Relaxed structures from a DFT study of an adlayer of CH3C on Ru(10-15)

They can include metastable forms and reference structures, such as a clean host or a free molecule. Learned potentials proposed many of the starting structures, and made any amorphous part.

A slab (C34H51Ru80), relaxed in rev-vdW-DF2 with the first 40 atoms held:
165
Lattice="12.5651 0 0 -1.1695 10.7792 0 0 0 25" pbc="T T F"
Ru 6.883 0.747 6
Ru 6.591 3.442 6
Ru 6.299 6.136 6
Ru 6.006 8.831 6
Ru 0.308 0.034 6.134
Ru 0.016 2.728 6.134
Ru -0.276 5.423 6.134
Ru -0.569 8.118 6.134
Ru 4.544 1.856 6.803
Ru 4.252 4.551 6.803
Ru 3.96 7.246 6.803
Ru 3.667 9.941 6.803
Ru 10.535 1.143 6.937
Ru 10.242 3.838 6.937
Ru 9.95 6.533 6.937
Ru 9.657 9.227 6.937
Ru 2.498 0.271 7.607
Ru 2.205 2.966 7.607
Ru 1.913 5.661 7.607
Ru 1.621 8.355 7.607
Ru 8.196 2.252 7.741
Ru 7.903 4.947 7.741
Ru 7.611 7.642 7.741
Ru 7.318 10.337 7.741
Ru 0.159 1.381 8.411
Ru -0.134 4.075 8.411
Ru -0.426 6.77 8.411
Ru -0.718 9.465 8.411
Ru 6.149 0.667 8.544
Ru 5.857 3.362 8.544
Ru 5.564 6.057 8.544
Ru 5.272 8.752 8.544
Ru 10.385 2.49 9.214
Ru 10.092 5.185 9.214
Ru 9.8 7.88 9.214
Ru 9.508 10.574 9.214
Ru 3.81 1.777 9.348
Ru 3.518 4.471 9.348
Ru 3.225 7.166 9.348
Ru 2.933 9.861 9.348
Ru 8.328 0.89 9.984
Ru 8.03 3.592 9.971
Ru 7.735 6.289 9.981
Ru 7.442 8.984 9.978
Ru 1.792 0.233 10.104
Ru 1.533 2.854 10.112
Ru 1.233 5.644 10.115
Ru 0.919 8.248 10.102
Ru 11.967 1.3 10.836
Ru 5.98 2.04 10.83
Ru 5.712 4.711 10.82
Ru 11.384 6.695 10.835
Ru 5.428 7.369 10.842
Ru 5.091 10.12 10.826
Ru 11.67 3.996 10.882
Ru 11.074 9.386 10.888
Ru 9.64 2.41 11.696
Ru 9.353 5.062 11.689
Ru 9.094 7.736 11.819
Ru 3.93 0.412 11.928
Ru 3.692 3.151 11.889
Ru 3.401 5.824 11.906
Ru 3.043 8.531 11.917
Ru 8.841 10.509 11.876
Ru 1.289 4.247 12.207
Ru 0.719 9.626 12.213
Ru 7.615 0.804 12.532
Ru 1.577 1.567 12.46
Ru 0.977 6.939 12.482
Ru 7.328 3.474 12.558
Ru 6.99 6.199 12.627
Ru 6.753 8.937 12.558
Ru 11.859 2.728 13.181
Ru 11.563 5.306 13.181
Ru 11.322 8.085 13.235
Ru 11.053 10.772 13.249
C 10.357 1.245 13.296
C 9.748 6.35 13.265
C 8.611 8.999 13.289
C 3.387 1.777 13.383
C 3.294 4.445 13.386
C 2.825 7.075 13.419
C 2.36 9.801 13.403
Ru 4.95 7.433 13.61
Ru 5.547 1.906 13.714
Ru 4.593 10.027 13.737
Ru 5.266 4.642 14.094
C 6.544 10.283 14.101
H 1.345 5.066 14.163
C 0.535 1.511 14.266
H 1.667 3.343 14.313
C -0.117 6.796 14.278
C 2.153 4.322 14.367
C 6.844 3.278 14.493
H 8.702 1.371 14.646
C 9.756 1.638 14.617
C 11.594 4.026 14.632
C 9.236 6.014 14.636
C 6.282 6.327 14.595
C 11.418 9.495 14.627
H 9.759 2.727 14.708
H 9.009 4.943 14.662
C 8.907 8.836 14.735
H 8.327 6.558 14.837
C 1.724 9.74 14.771
H 0.974 10.528 14.836
C 3.47 1.897 14.866
C 2.742 6.922 14.923
H 9.707 8.118 14.915
H 1.161 8.811 14.855
C 5.644 0.596 15.132
C 4.686 8.616 15.105
H 4.428 2.371 15.241
H 1.893 6.332 15.209
H 9.249 9.768 15.179
H 2.78 2.618 15.282
H 8.03 8.471 15.267
H 3.339 0.953 15.372
H 2.408 4.508 15.419
H 3.61 6.417 15.365
H 2.627 7.883 15.406
H 10.293 1.224 15.491
H 9.943 6.24 15.451
H 2.408 9.82 15.629
C 6.928 10.392 15.559
C 0.739 1.628 15.748
C 4.689 4.509 15.739
C 0.012 6.76 15.776
H 7.966 10.556 15.807
C 7.471 3.243 15.86
H 7.574 0.47 15.989
H 8.289 3.97 15.978
C 6.698 6.481 16.044
H 7.903 2.262 16.093
H 1.097 2.617 16.07
C 11.425 3.983 16.11
H 6.611 9.499 16.105
C 11.439 9.514 16.126
H 1.427 0.885 16.176
H 0.508 5.856 16.161
H 11.568 6.752 16.22
H 0.541 7.621 16.209
H 12.337 1.487 16.253
H 7.174 7.445 16.28
H 10.983 3.034 16.446
H 7.382 5.692 16.382
H 10.78 4.798 16.474
H 10.989 8.603 16.546
H -0.112 9.594 16.549
H 10.861 10.363 16.52
C 5.451 0.748 16.617
H -0.177 4.084 16.64
C 4.488 8.5 16.586
H 6.743 3.46 16.654
H 5.81 6.418 16.683
H 4.441 0.421 16.925
H 5.568 1.791 16.942
H 4.285 7.466 16.896
H 3.628 9.1 16.926
H 6.148 0.143 17.207
C 4.348 4.392 17.163
H 5.352 8.836 17.179
H 3.862 3.42 17.372
H 3.643 5.188 17.471
H 5.239 4.469 17.812

A slab (C34H51Ru80), relaxed in rev-vdW-DF2 with the first 40 atoms held:
165
Lattice="12.5651 0 0 -1.1695 10.7792 0 0 0 25" pbc="T T F"
Ru 6.883 0.747 6
Ru 6.591 3.442 6
Ru 6.299 6.136 6
Ru 6.006 8.831 6
Ru 0.308 0.034 6.134
Ru 0.016 2.728 6.134
Ru -0.276 5.423 6.134
Ru -0.569 8.118 6.134
Ru 4.544 1.856 6.803
Ru 4.252 4.551 6.803
Ru 3.96 7.246 6.803
Ru 3.667 9.941 6.803
Ru 10.535 1.143 6.937
Ru 10.242 3.838 6.937
Ru 9.95 6.533 6.937
Ru 9.657 9.227 6.937
Ru 2.498 0.271 7.607
Ru 2.205 2.966 7.607
Ru 1.913 5.661 7.607
Ru 1.621 8.355 7.607
Ru 8.196 2.252 7.741
Ru 7.903 4.947 7.741
Ru 7.611 7.642 7.741
Ru 7.318 10.337 7.741
Ru 0.159 1.381 8.411
Ru -0.134 4.075 8.411
Ru -0.426 6.77 8.411
Ru -0.718 9.465 8.411
Ru 6.149 0.667 8.544
Ru 5.857 3.362 8.544
Ru 5.564 6.057 8.544
Ru 5.272 8.752 8.544
Ru 10.385 2.49 9.214
Ru 10.092 5.185 9.214
Ru 9.8 7.88 9.214
Ru 9.508 10.574 9.214
Ru 3.81 1.777 9.348
Ru 3.518 4.471 9.348
Ru 3.225 7.166 9.348
Ru 2.933 9.861 9.348
Ru 8.297 0.893 10.014
Ru 8.027 3.594 10.029
Ru 7.741 6.291 9.999
Ru 7.452 8.994 10.017
Ru 1.796 0.228 10.099
Ru 1.51 2.861 10.102
Ru 1.208 5.632 10.111
Ru 0.913 8.24 10.109
Ru 11.968 1.304 10.835
Ru 5.979 1.999 10.822
Ru 5.693 4.705 10.83
Ru 5.401 7.395 10.829
Ru 5.09 10.107 10.831
Ru 11.645 3.988 10.883
Ru 11.356 6.687 10.852
Ru 11.067 9.377 10.869
Ru 9.694 2.426 11.722
Ru 8.834 10.499 11.736
Ru 9.333 5.075 11.775
Ru 9.059 7.819 11.762
Ru 3.935 0.404 11.912
Ru 3.68 3.129 11.857
Ru 3.378 5.812 11.856
Ru 3.029 8.507 11.893
Ru 1.224 4.234 12.241
Ru 0.68 9.62 12.236
Ru 1.548 1.547 12.419
Ru 0.939 6.931 12.47
Ru 6.87 8.877 12.607
Ru 7.4 3.556 12.654
Ru 7.76 0.861 12.762
Ru 7.191 6.242 12.822
C 9.723 1.071 13.235
Ru 11.88 2.74 13.196
Ru 11.575 5.289 13.177
Ru 11.294 8.129 13.188
Ru 11.062 10.672 13.184
C 3.284 1.741 13.346
C 3.237 4.442 13.364
C 2.782 7.053 13.396
C 2.477 9.789 13.399
C 8.512 4.916 13.617
Ru 4.919 7.365 13.568
C 8.243 7.778 13.611
Ru 5.498 1.872 13.65
Ru 4.625 10.005 13.672
Ru 5.193 4.629 13.812
C 6.656 10.14 14.148
C 0.522 1.432 14.213
C 7.382 2.291 14.227
H 1.345 5.053 14.265
C -0.229 6.799 14.267
H 1.661 3.34 14.373
C 2.157 4.313 14.415
C 11.747 4.031 14.647
C 6.165 6.242 14.619
C 11.211 9.437 14.648
C 10.17 1.191 14.664
H 1.117 8.745 14.705
C 1.667 9.687 14.677
H 0.902 10.464 14.706
C 3.443 1.829 14.808
H 9.918 7.343 14.825
H 10.715 2.131 14.866
C 2.715 6.901 14.911
C 8.937 7.841 14.907
H 10.849 0.386 14.973
H 9.646 3.919 15.035
C 9.12 4.869 14.952
C 4.7 8.579 15.026
C 5.578 0.501 15.059
H 4.426 2.319 15.147
H 9.871 5.649 15.099
H 1.837 6.364 15.213
H 9.16 8.874 15.15
H 3.342 0.876 15.306
H 9.322 1.193 15.337
H 2.781 2.543 15.281
H 3.566 6.364 15.349
H 2.491 4.486 15.446
H 2.65 7.871 15.385
C 4.953 4.145 15.476
H 2.267 9.757 15.601
C 7.121 9.977 15.557
C 0.755 1.485 15.695
C 7.679 2.487 15.689
H 8.415 7.381 15.75
H 8.188 10.124 15.705
H 8.399 4.93 15.771
C -0.069 6.824 15.763
H 8.69 2.809 15.938
H 6.909 8.953 15.875
H 1.428 0.707 16.082
H 1.15 2.445 16.053
H 6.999 3.267 16.066
C 11.722 3.983 16.142
C 6.439 6.327 16.091
H 0.427 7.726 16.148
C 11.189 9.469 16.141
H 12.362 1.351 16.218
H 0.473 5.966 16.181
H 11.494 6.79 16.223
H 7.495 1.587 16.279
H 6.623 10.648 16.264
H 6.853 7.288 16.419
C 5.408 0.664 16.536
H 11.289 3.041 16.52
H 7.097 5.535 16.473
C 4.488 8.51 16.505
H 10.572 10.298 16.529
H 0.17 4.045 16.572
H 11.138 4.806 16.58
H 5.501 6.22 16.642
H 10.788 8.543 16.575
H -0.368 9.61 16.564
H 5.432 1.714 16.848
H 3.614 9.105 16.808
H 4.45 0.241 16.885
C 4.541 4.042 16.892
H 4.293 7.493 16.863
H 6.183 0.138 17.109
H 3.873 3.18 17.058
H 5.343 8.897 17.078
H 3.976 4.942 17.201
H 5.402 3.936 17.576

A slab (C34H51Ru80), relaxed in rev-vdW-DF2 with the first 40 atoms held:
165
Lattice="12.5651 0 0 -1.1695 10.7792 0 0 0 25" pbc="T T F"
Ru 6.883 0.747 6
Ru 6.591 3.442 6
Ru 6.299 6.136 6
Ru 6.006 8.831 6
Ru 0.308 0.034 6.134
Ru 0.016 2.728 6.134
Ru -0.276 5.423 6.134
Ru -0.569 8.118 6.134
Ru 4.544 1.856 6.803
Ru 4.252 4.551 6.803
Ru 3.96 7.246 6.803
Ru 3.667 9.941 6.803
Ru 10.535 1.143 6.937
Ru 10.242 3.838 6.937
Ru 9.95 6.533 6.937
Ru 9.657 9.227 6.937
Ru 2.498 0.271 7.607
Ru 2.205 2.966 7.607
Ru 1.913 5.661 7.607
Ru 1.621 8.355 7.607
Ru 8.196 2.252 7.741
Ru 7.903 4.947 7.741
Ru 7.611 7.642 7.741
Ru 7.318 10.337 7.741
Ru 0.159 1.381 8.411
Ru -0.134 4.075 8.411
Ru -0.426 6.77 8.411
Ru -0.718 9.465 8.411
Ru 6.149 0.667 8.544
Ru 5.857 3.362 8.544
Ru 5.564 6.057 8.544
Ru 5.272 8.752 8.544
Ru 10.385 2.49 9.214
Ru 10.092 5.185 9.214
Ru 9.8 7.88 9.214
Ru 9.508 10.574 9.214
Ru 3.81 1.777 9.348
Ru 3.518 4.471 9.348
Ru 3.225 7.166 9.348
Ru 2.933 9.861 9.348
Ru 8.027 3.583 10.002
Ru 7.719 6.278 9.953
Ru 7.443 9.005 9.984
Ru 1.795 0.237 10.091
Ru 8.327 0.895 10.06
Ru 1.517 2.87 10.111
Ru 1.218 5.633 10.114
Ru 0.921 8.25 10.101
Ru 5.989 2 10.82
Ru 5.693 4.714 10.833
Ru 5.403 7.383 10.832
Ru 5.107 10.109 10.836
Ru 11.962 1.3 10.865
Ru 11.678 3.992 10.878
Ru 11.34 6.686 10.861
Ru 11.08 9.362 10.878
Ru 9.044 7.736 11.627
Ru 9.34 5.152 11.682
Ru 3.95 0.401 11.939
Ru 9.71 2.448 11.885
Ru 3.693 3.144 11.877
Ru 3.365 5.841 11.888
Ru 3.041 8.514 11.933
Ru 8.884 10.477 11.912
Ru 1.255 4.253 12.242
Ru 0.709 9.652 12.206
Ru 1.589 1.563 12.429
Ru 7.017 6.192 12.545
Ru 0.933 6.952 12.479
Ru 6.801 8.896 12.545
Ru 7.302 3.485 12.61
Ru 7.743 0.843 12.8
Ru 11.97 2.753 13.208
C 9.14 3.967 13.25
Ru 11.577 5.296 13.204
C 8.735 8.848 13.234
Ru 11.169 10.705 13.222
Ru 11.197 8.106 13.286
C 9.673 1.067 13.373
C 3.304 1.763 13.377
C 3.256 4.467 13.381
C 2.771 7.079 13.414
C 2.357 9.785 13.397
Ru 4.983 7.386 13.596
Ru 5.473 1.87 13.673
Ru 5.234 4.657 13.808
Ru 4.638 9.992 13.769
C -0.165 6.827 14.245
C 6.607 10.107 14.161
C 0.566 1.462 14.259
C 7.334 2.267 14.255
H 1.399 5.096 14.33
H 1.696 3.386 14.432
C 2.202 4.353 14.463
C 6.382 6.261 14.503
H 10.024 7.412 14.474
C 9.083 8.114 14.48
C 9.255 4.534 14.626
H 8.349 7.301 14.552
C 11.859 4.013 14.667
H 9.823 5.487 14.651
C 11.313 9.522 14.692
C 10.147 1.2 14.788
C 3.494 1.871 14.835
H 1.126 8.78 14.806
C 1.708 9.7 14.756
H 0.974 10.498 14.841
H 10.668 2.157 14.94
C 2.756 6.94 14.927
H 10.877 0.423 15.043
H 8.246 4.766 14.964
C 5.55 0.476 15.129
C 4.758 8.547 15.101
H 4.503 2.372 15.155
H 2.873 2.621 15.311
H 9.735 3.875 15.348
H 1.88 6.422 15.27
H 3.613 6.381 15.326
H 3.376 0.933 15.359
H 2.736 7.912 15.401
H 9.173 8.662 15.418
H 9.336 1.16 15.507
C 5.028 4.288 15.504
H 2.576 4.517 15.483
C 7.145 9.905 15.537
H 2.386 9.735 15.624
H 8.211 10.083 15.632
C 0.82 1.522 15.737
C 7.63 2.463 15.716
C -0.046 6.847 15.749
H 6.968 8.865 15.824
C 6.846 6.312 15.947
H 8.631 2.8 15.979
H 1.487 0.74 16.123
H 1.225 2.478 16.091
H 6.932 3.222 16.1
H 0.427 7.753 16.149
C 11.836 4.008 16.163
H 0.502 5.999 16.176
H 11.506 6.793 16.181
H 7.517 7.154 16.173
C 11.246 9.517 16.185
H -0.137 1.394 16.264
H 7.461 1.548 16.29
H 7.382 5.404 16.261
H 6.655 10.538 16.289
C 5.386 0.63 16.607
H 11.432 3.065 16.569
H 0.279 4.119 16.601
H 11.224 4.827 16.569
H 5.998 6.411 16.633
C 4.62 8.415 16.584
H 10.842 8.579 16.59
H -0.321 9.648 16.639
H 10.621 10.337 16.576
H 5.36 1.678 16.931
C 4.69 4.24 16.935
H 4.477 7.37 16.896
H 4.454 0.152 16.961
H 3.738 8.963 16.953
H 3.993 3.407 17.144
H 5.485 8.805 17.141
H 6.195 0.136 17.165
H 4.176 5.168 17.25
H 5.574 4.106 17.584
